Relaxed structures from a DFT study of the reaction O-H* + AlMe2Cl → O-AlMeCl* + CH4 (first ligand exchange) on hydroxylated monoclinic HfO2(-111), with 2.3 terminal OH and 2.3 bridging OH per nm²

They can include metastable forms, forms that only their symmetry keeps from distorting, and reference structures, such as a clean host or a free molecule. Many lattices were held, and may come from another functional. Learned potentials proposed many of the starting structures, and made any amorphous part.

A slab (1 Al, 1 C, 1 Cl, 14 H, 36 Hf and 78 O atoms), relaxed in r2SCAN+rVV10 with the first 45 atoms held:
131
Lattice="11.8704 0 0 -4.9449 11.0328 0 0 0 27.5" pbc="T T F"
H 5.751 0.775 6.004
H 0.148 4.439 6
H 6.411 8.122 6.001
O 6.536 0.742 6.556
O 0.933 4.409 6.553
O 7.196 8.091 6.554
H 7.313 2.317 6.789
H 1.708 5.995 6.787
H -3.897 9.674 6.787
O 7.827 3.063 7.194
O 2.221 6.74 7.193
O -3.384 10.418 7.194
O 10.59 0.437 7.717
O 4.985 4.115 7.717
O -0.62 7.793 7.717
O 4.18 0.523 7.891
O -1.425 4.201 7.891
O 4.84 7.878 7.891
O 1.743 1.992 8.309
Hf 9.5 2.307 8.263
O 8.008 5.67 8.308
Hf 3.895 5.984 8.263
O 2.403 9.348 8.307
Hf -1.71 9.662 8.263
Hf 6.26 0.164 8.485
O 8.253 0.694 8.528
Hf 3.756 2.563 8.468
Hf 0.655 3.841 8.484
O 2.648 4.372 8.528
Hf -1.849 6.241 8.467
Hf 6.92 7.519 8.484
O -2.957 8.05 8.527
Hf 4.416 9.918 8.467
Hf 0.508 0.409 8.787
Hf 6.774 4.087 8.787
Hf 1.168 7.764 8.787
O 5.817 2.115 9.188
O 0.213 5.793 9.187
O 6.478 9.47 9.187
O -0.555 2.245 9.378
O 5.71 5.923 9.378
O 0.105 9.6 9.378
O 8.502 3.201 9.728
O 2.897 6.879 9.728
O -2.708 10.556 9.728
O 3.698 2.755 10.434
O -1.907 6.443 10.433
O 4.355 10.119 10.433
O 6.605 0.149 10.787
O 1.009 3.818 10.781
O 7.271 7.502 10.784
O 0.208 0.298 10.936
O 6.475 3.979 10.936
O 0.866 7.659 10.939
Hf 5.493 1.977 11.291
Hf -0.109 5.651 11.283
Hf 6.148 9.335 11.289
Hf -0.268 2.272 11.54
Hf 5.995 5.957 11.541
O 4.226 0.412 11.637
O -1.377 4.087 11.611
O 4.885 7.77 11.616
Hf 0.387 9.637 11.58
O 9.623 1.684 11.669
Hf 8.512 3.495 11.75
O 4.018 5.365 11.666
Hf 2.901 7.179 11.747
O -1.585 9.033 11.682
Hf -2.692 10.841 11.759
Hf 8.355 0.122 11.978
Hf 2.758 3.8 11.972
Hf -2.851 7.471 11.984
O 1.778 1.779 12.364
O 8.037 5.476 12.356
O 2.416 9.16 12.357
O 7.234 1.952 12.501
O 1.633 5.633 12.488
O -3.974 9.306 12.488
O 4.563 3.025 12.828
O -1.052 6.672 12.826
O 5.199 10.368 12.831
O -0.277 2.527 13.566
O 5.986 6.206 13.577
O 0.345 9.878 13.626
O 8.8 3.517 13.909
O 3.202 7.199 13.907
O -2.391 10.842 13.99
O 2.429 3.679 14.051
O -3.154 7.343 14.087
O 3.083 11.022 14.076
Hf 1.469 1.68 14.502
Hf 7.739 5.363 14.499
Hf 2.107 9.039 14.502
O 0.004 5.038 14.712
O 6.229 8.753 14.693
O 5.596 1.411 14.753
Hf 7.594 1.935 14.802
Hf 4.499 3.25 14.786
Hf 2 5.6 14.789
Hf -1.077 6.813 14.785
Hf -3.693 9.288 14.794
Hf 5.124 10.574 14.795
O 0.21 0.103 14.967
Hf -1.261 3.445 15.031
O 6.518 3.785 15.004
Hf 4.993 7.151 15.028
O 0.914 7.42 14.993
Hf -0.586 10.902 15.148
O 9.658 1.57 15.398
O 4.061 5.262 15.406
O 3.268 1.747 15.508
O -1.47 8.83 15.491
O -2.333 5.304 15.55
O 3.923 9.012 15.56
O 0.422 2.706 16.083
O 6.702 6.426 16.086
O 1.153 10.071 16.075
H 0.938 3.46 16.486
H 7.221 7.156 16.503
H 1.653 10.798 16.531
O 7.318 1.36 16.732
O 1.694 4.993 16.708
O -3.742 8.792 16.713
Al -2.075 8.735 17.202
H 8.096 1.347 17.297
H 2.461 4.958 17.286
Cl -1.407 10.783 17.744
H -0.309 6.947 17.817
H -1.943 6.339 18.127
C -1.31 7.231 18.174
H -1.181 7.474 19.235

A slab (1 Al, 1 C, 1 Cl, 14 H, 36 Hf and 78 O atoms), relaxed in r2SCAN+rVV10 with the first 45 atoms held:
131
Lattice="11.8704 0 0 -4.9449 11.0328 0 0 0 27.5" pbc="T T F"
H 5.751 0.775 6.004
H 0.148 4.439 6
H 6.411 8.122 6.001
O 6.536 0.742 6.556
O 0.933 4.409 6.553
O 7.196 8.091 6.554
H 7.313 2.317 6.789
H 1.708 5.995 6.787
H -3.897 9.674 6.787
O 7.827 3.063 7.194
O 2.221 6.74 7.193
O -3.384 10.418 7.194
O 10.59 0.437 7.717
O 4.985 4.115 7.717
O -0.62 7.793 7.717
O 4.18 0.523 7.891
O -1.425 4.201 7.891
O 4.84 7.878 7.891
O 1.743 1.992 8.309
Hf 9.5 2.307 8.263
O 8.008 5.67 8.308
Hf 3.895 5.984 8.263
O 2.403 9.348 8.307
Hf -1.71 9.662 8.263
Hf 6.26 0.164 8.485
O 8.253 0.694 8.528
Hf 3.756 2.563 8.468
Hf 0.655 3.841 8.484
O 2.648 4.372 8.528
Hf -1.849 6.241 8.467
Hf 6.92 7.519 8.484
O -2.957 8.05 8.527
Hf 4.416 9.918 8.467
Hf 0.508 0.409 8.787
Hf 6.774 4.087 8.787
Hf 1.168 7.764 8.787
O 5.817 2.115 9.188
O 0.213 5.793 9.187
O 6.478 9.47 9.187
O -0.555 2.245 9.378
O 5.71 5.923 9.378
O 0.105 9.6 9.378
O 8.502 3.201 9.728
O 2.897 6.879 9.728
O -2.708 10.556 9.728
O 3.697 2.761 10.435
O -1.907 6.44 10.432
O 4.356 10.122 10.433
O 6.605 0.15 10.787
O 1.011 3.816 10.783
O 7.271 7.502 10.781
O 0.209 0.298 10.936
O 6.474 3.979 10.937
O 0.866 7.66 10.939
Hf 5.49 1.979 11.291
Hf -0.106 5.649 11.28
Hf 6.148 9.335 11.29
Hf -0.267 2.272 11.54
Hf 5.994 5.959 11.542
O 4.225 0.412 11.634
O -1.375 4.086 11.612
O 4.883 7.77 11.612
Hf 0.388 9.638 11.578
O 9.625 1.684 11.67
Hf 8.513 3.495 11.748
O 4.019 5.366 11.676
O -1.585 9.032 11.681
Hf 2.9 7.179 11.75
Hf -2.692 10.838 11.758
Hf 8.356 0.123 11.978
Hf 2.756 3.802 11.983
Hf -2.853 7.47 11.98
O 1.782 1.777 12.364
O 8.038 5.475 12.354
O 2.418 9.162 12.355
O 7.235 1.953 12.501
O 1.631 5.634 12.489
O -3.976 9.305 12.489
O 4.556 3.02 12.832
O -1.053 6.668 12.817
O 5.202 10.367 12.833
O -0.273 2.522 13.569
O 6.001 6.231 13.573
O 0.349 9.882 13.623
O 8.809 3.518 13.907
O 3.199 7.211 13.913
O -2.391 10.837 13.987
O 2.413 3.675 14.069
O -3.148 7.345 14.083
O 3.088 11.024 14.076
Hf 1.479 1.672 14.495
Hf 7.738 5.365 14.498
Hf 2.111 9.042 14.502
O 0.003 5.042 14.727
O 6.233 8.755 14.706
O 5.604 1.407 14.757
Hf 7.599 1.935 14.803
Hf 4.5 3.248 14.79
Hf 2.013 5.608 14.81
Hf -1.078 6.817 14.77
Hf -3.69 9.283 14.801
Hf 5.128 10.574 14.798
O 0.216 0.102 14.978
Hf -1.261 3.447 15.022
O 6.526 3.783 14.995
Hf 4.993 7.149 15.034
O 0.907 7.426 14.982
Hf -0.581 10.902 15.146
O 4.082 5.246 15.343
O 9.666 1.574 15.402
O 3.27 1.737 15.503
O -1.463 8.832 15.491
O -2.333 5.308 15.551
O 3.926 9.017 15.561
O 0.434 2.707 16.093
O 6.702 6.421 16.086
O 1.152 10.069 16.079
H 0.982 3.408 16.51
H 7.223 7.146 16.509
H 1.654 10.798 16.531
O 7.324 1.355 16.731
O -3.724 8.767 16.72
O 1.813 5.202 16.769
Al -2.056 8.749 17.204
H 8.103 1.34 17.295
H 1.084 5.526 17.307
Cl -1.418 10.8 17.743
H -1.452 6.31 17.833
H -0.085 7.431 18.095
C -1.173 7.312 18.184
H -1.403 7.33 19.254

A slab (1 Al, 1 C, 1 Cl, 14 H, 36 Hf and 78 O atoms), relaxed in r2SCAN+rVV10 with the first 45 atoms held:
131
Lattice="11.8704 0 0 -4.9449 11.0328 0 0 0 27.5" pbc="T T F"
H 5.751 0.775 6.004
H 0.148 4.439 6
H 6.411 8.122 6.001
O 6.536 0.742 6.556
O 0.933 4.409 6.553
O 7.196 8.091 6.554
H 7.313 2.317 6.789
H 1.708 5.995 6.787
H -3.897 9.674 6.787
O 7.827 3.063 7.194
O 2.221 6.74 7.193
O -3.384 10.418 7.194
O 10.59 0.437 7.717
O 4.985 4.115 7.717
O -0.62 7.793 7.717
O 4.18 0.523 7.891
O -1.425 4.201 7.891
O 4.84 7.878 7.891
O 1.743 1.992 8.309
Hf 9.5 2.307 8.263
O 8.008 5.67 8.308
Hf 3.895 5.984 8.263
O 2.403 9.348 8.307
Hf -1.71 9.662 8.263
Hf 6.26 0.164 8.485
O 8.253 0.694 8.528
Hf 3.756 2.563 8.468
Hf 0.655 3.841 8.484
O 2.648 4.372 8.528
Hf -1.849 6.241 8.467
Hf 6.92 7.519 8.484
O -2.957 8.05 8.527
Hf 4.416 9.918 8.467
Hf 0.508 0.409 8.787
Hf 6.774 4.087 8.787
Hf 1.168 7.764 8.787
O 5.817 2.116 9.188
O 0.213 5.793 9.187
O 6.478 9.47 9.187
O -0.556 2.245 9.378
O 5.71 5.923 9.378
O 0.104 9.6 9.378
O 8.502 3.201 9.728
O 2.897 6.879 9.728
O -2.708 10.556 9.728
O 3.696 2.767 10.434
O -1.904 6.44 10.434
O 4.362 10.121 10.436
O 6.609 0.146 10.784
O 1.006 3.826 10.782
O 7.272 7.519 10.79
O 0.209 0.293 10.94
O 6.468 3.979 10.939
O 0.864 7.652 10.937
Hf 5.491 1.983 11.292
Hf -0.109 5.653 11.291
Hf 6.146 9.334 11.292
Hf -0.27 2.278 11.543
Hf 0.388 9.63 11.54
O 4.222 0.412 11.61
O -1.377 4.089 11.618
Hf 5.993 5.964 11.566
O 4.881 7.771 11.604
O 9.625 1.68 11.671
Hf 8.51 3.497 11.749
O 4.021 5.36 11.684
O -1.598 9.039 11.669
Hf -2.696 10.856 11.746
Hf 2.91 7.17 11.759
Hf 8.359 0.12 11.98
Hf 2.754 3.795 11.984
Hf -2.848 7.464 11.978
O 1.767 1.797 12.35
O 8.032 5.48 12.336
O 2.422 9.148 12.351
O 7.236 1.953 12.489
O 1.634 5.627 12.502
O -3.982 9.306 12.54
O 4.54 3.004 12.836
O -1.052 6.687 12.834
O 5.216 10.354 12.849
O -0.284 2.516 13.576
O 5.984 6.253 13.594
O 0.353 9.87 13.571
O 8.806 3.518 13.909
O 3.205 7.196 13.944
O -2.413 10.881 13.906
O 2.418 3.651 14.08
O -3.162 7.341 14.075
O 3.073 11.028 14.058
Hf 1.465 1.688 14.508
Hf 7.719 5.357 14.491
Hf 2.118 9.037 14.494
O 5.585 1.382 14.72
O -0.013 5.066 14.712
Hf -3.624 9.29 14.737
Hf 7.584 1.925 14.787
Hf 4.487 3.207 14.802
Hf 1.988 5.604 14.798
Hf -1.109 6.876 14.798
Hf 5.144 10.579 14.811
O 6.272 8.757 14.85
O 0.257 0.086 15.023
Hf -1.265 3.47 15.03
O 6.499 3.748 14.958
O 0.891 7.447 14.999
Hf -0.604 10.829 15.033
Hf 4.998 7.143 15.145
O 9.657 1.568 15.402
O 4.052 5.222 15.395
O -1.6 8.94 15.44
O 3.899 9.065 15.5
O 3.258 1.653 15.569
O -2.334 5.336 15.561
O 6.769 6.309 16.029
O 0.417 2.722 16.089
O 1.065 10.07 16.084
H 0.931 3.475 16.493
H 1.585 10.82 16.487
O 7.288 1.331 16.712
O 1.682 5.025 16.721
O -3.818 8.673 16.843
H -2.934 8.77 17.222
H 8.07 1.29 17.271
H 2.453 5.022 17.296
Al 7.195 7.197 17.469
Cl 5.062 7.697 17.87
H -2.692 6.1 18.644
C 8.169 6.403 18.943
H 7.662 5.503 19.307
H 8.272 7.077 19.8

A slab (1 Al, 1 C, 1 Cl, 14 H, 36 Hf and 78 O atoms), relaxed in r2SCAN+rVV10 with the first 45 atoms held:
131
Lattice="11.8704 0 0 -4.9449 11.0328 0 0 0 27.5" pbc="T T F"
H 5.751 0.775 6.004
H 0.148 4.439 6
H 6.411 8.122 6.001
O 6.536 0.742 6.556
O 0.933 4.409 6.553
O 7.196 8.091 6.554
H 7.313 2.317 6.789
H 1.708 5.995 6.787
H -3.897 9.674 6.787
O 7.827 3.063 7.194
O 2.221 6.74 7.193
O -3.384 10.418 7.194
O 10.59 0.437 7.717
O 4.985 4.115 7.717
O -0.62 7.793 7.717
O 4.18 0.523 7.891
O -1.425 4.201 7.891
O 4.84 7.878 7.891
O 1.743 1.992 8.309
Hf 9.5 2.307 8.263
O 8.008 5.67 8.308
Hf 3.895 5.984 8.263
O 2.403 9.348 8.307
Hf -1.71 9.662 8.263
Hf 6.26 0.164 8.485
O 8.253 0.694 8.528
Hf 3.756 2.563 8.468
Hf 0.655 3.841 8.484
O 2.648 4.372 8.528
Hf -1.849 6.241 8.467
Hf 6.92 7.519 8.484
O -2.957 8.05 8.527
Hf 4.416 9.918 8.467
Hf 0.508 0.409 8.787
Hf 6.774 4.087 8.787
Hf 1.168 7.764 8.787
O 5.817 2.116 9.188
O 0.213 5.793 9.187
O 6.478 9.47 9.187
O -0.556 2.245 9.378
O 5.71 5.923 9.378
O 0.104 9.6 9.378
O 8.502 3.201 9.728
O 2.897 6.879 9.728
O -2.708 10.556 9.728
O 3.697 2.756 10.434
O -1.907 6.443 10.433
O 4.355 10.119 10.433
O 6.605 0.148 10.786
O 1.009 3.818 10.781
O 7.272 7.502 10.784
O 0.209 0.298 10.936
O 6.475 3.979 10.936
O 0.866 7.659 10.94
Hf 5.493 1.977 11.291
Hf -0.11 5.651 11.284
Hf 6.149 9.335 11.29
Hf -0.268 2.272 11.54
Hf 5.995 5.957 11.542
O 4.225 0.412 11.634
O -1.378 4.087 11.611
O 4.885 7.769 11.616
Hf 0.387 9.637 11.579
O 9.623 1.683 11.669
Hf 8.512 3.495 11.749
O 4.018 5.365 11.667
Hf 2.901 7.179 11.748
O -1.586 9.033 11.683
Hf -2.692 10.841 11.758
Hf 8.355 0.122 11.978
Hf 2.758 3.8 11.973
Hf -2.85 7.47 11.985
O 1.778 1.78 12.363
O 8.036 5.476 12.356
O 2.417 9.159 12.357
O 7.234 1.951 12.501
O 1.633 5.633 12.488
O -3.974 9.306 12.489
O 4.562 3.024 12.828
O -1.053 6.669 12.827
O 5.2 10.368 12.831
O -0.278 2.526 13.567
O 5.986 6.207 13.577
O 0.348 9.882 13.624
O 8.8 3.516 13.909
O 3.202 7.199 13.907
O -2.393 10.846 13.988
O 2.428 3.678 14.053
O -3.155 7.341 14.087
O 3.084 11.023 14.076
Hf 1.469 1.681 14.503
Hf 7.738 5.363 14.499
Hf 2.107 9.039 14.502
O 0.004 5.039 14.714
O 6.229 8.754 14.696
O 5.595 1.411 14.753
Hf 7.594 1.935 14.803
Hf 4.498 3.249 14.787
Hf 2 5.6 14.788
Hf -1.078 6.812 14.788
Hf -3.692 9.288 14.791
Hf 5.124 10.575 14.796
O 0.21 0.103 14.971
Hf -1.262 3.445 15.032
O 6.518 3.785 15.004
Hf 4.993 7.151 15.029
O 0.913 7.421 14.99
Hf -0.587 10.903 15.146
O 9.657 1.57 15.399
O 4.06 5.262 15.406
O 3.267 1.745 15.511
O -1.47 8.837 15.476
O -2.334 5.302 15.55
O 3.922 9.013 15.56
O 0.421 2.706 16.084
O 6.701 6.426 16.087
O 1.152 10.072 16.074
H 0.937 3.461 16.486
H 7.222 7.156 16.501
H 1.652 10.799 16.529
O 7.317 1.36 16.732
O 1.691 4.997 16.709
O -3.735 8.78 16.71
Al -2.066 8.721 17.188
H 8.096 1.345 17.296
H 2.458 4.963 17.288
H -0.44 6.72 17.599
Cl -1.405 10.764 17.75
C -1.286 7.196 18.121
H -2.021 6.41 18.324
H -0.866 7.511 19.083
